Computed properties of TaNb2Ru5 (Pbam)

The starting structure is a guess, made by putting other elements into another crystal's structure, and relaxing or resizing it with learned potentials.

How was it computed?
r2SCAN: meta-GGA DFT (our DFT code), gave the structure
HSE06: hybrid DFT (our DFT code), at the r2SCAN geometry
PBEsol: plane-wave DFT (our DFT code), relaxed for itself
PET-MAD-S 1.6: machine-learned potential, relaxed for itself

Computing times, on virtual CPUs of a shared AMD EPYC server
Method | k-points | One run
r2SCAN (our DFT code) | 6×3×7 | 95 s on 1 CPU
r2SCAN (VASP) | 6×3×7 | not given
PBEsol (our DFT code) | 6×3×7 | 67 s on 1 CPU
r2SCAN+SOC (our DFT code) | 6×3×7 | 77 s on 4 CPUs
HSE06 (our DFT code) | 6×3×7 | 63 s on 8 CPUs
HISS (our DFT code) | 6×3×7 | 69 s on 8 CPUs
PET-MAD-S 1.6 | n/a | under 1 s on 1 CPU
One run is the wall time to compute the 16-atom cell from scratch, at fixed geometry with those k-points, plus any analysis of its bands, orbitals and charges, which differs between methods.

HSE06 tends to make a metal's bands too wide and its moments too large, so a GGA is often nearer to measurement. The density of states is a broadened average over interpolated bands, and can be 20% or more from the value at the Fermi level itself.

Where are the atoms?
data_TaNb2Ru5
_symmetry_space_group_name_H-M 'Pbam'
_symmetry_Int_Tables_number 55
_cell_length_a 5.413
_cell_length_b 10.486
_cell_length_c 4.297
_cell_angle_alpha 90
_cell_angle_beta 90
_cell_angle_gamma 90
loop_
_atom_site_label
_atom_site_fract_x
_atom_site_fract_y
_atom_site_fract_z
Nb1 0.1503 0.3569 0.5
Ru1 0 0.5 0
Ru2 0.3733 0.2638 0
Ru3 0.1753 0.1082 0.5
Ta1 0 0 0

What does the calculation predict?
Property | r2SCAN | HSE06 | PBEsol | PET-MAD-S 1.6
Formation energy (eV/atom) | −0.334 | n/a | −0.260 | −0.361
Volume per atom (Å³) | 15.24 | n/a | 14.97 | 15.30
Bulk modulus (GPa) | n/a | n/a | 270 | 210
Density of states within 0.4 eV of E_F (states/eV per atom) | 0.50 | 0.33 | 0.59 | n/a
Shear modulus (GPa) | n/a | n/a | 97 | 103
Debye temperature from elasticity (K) | n/a | n/a | 384 | 396
Highest phonon at Γ (cm⁻¹) | n/a | n/a | 257 | 251

It has no band gap in r2SCAN, and the states at the Fermi level are mainly Ru d. It has none in HSE06 or HISS either.

What is known of its stability?
At 0 K, PBEsol finds no imaginary vibration at the zone centre.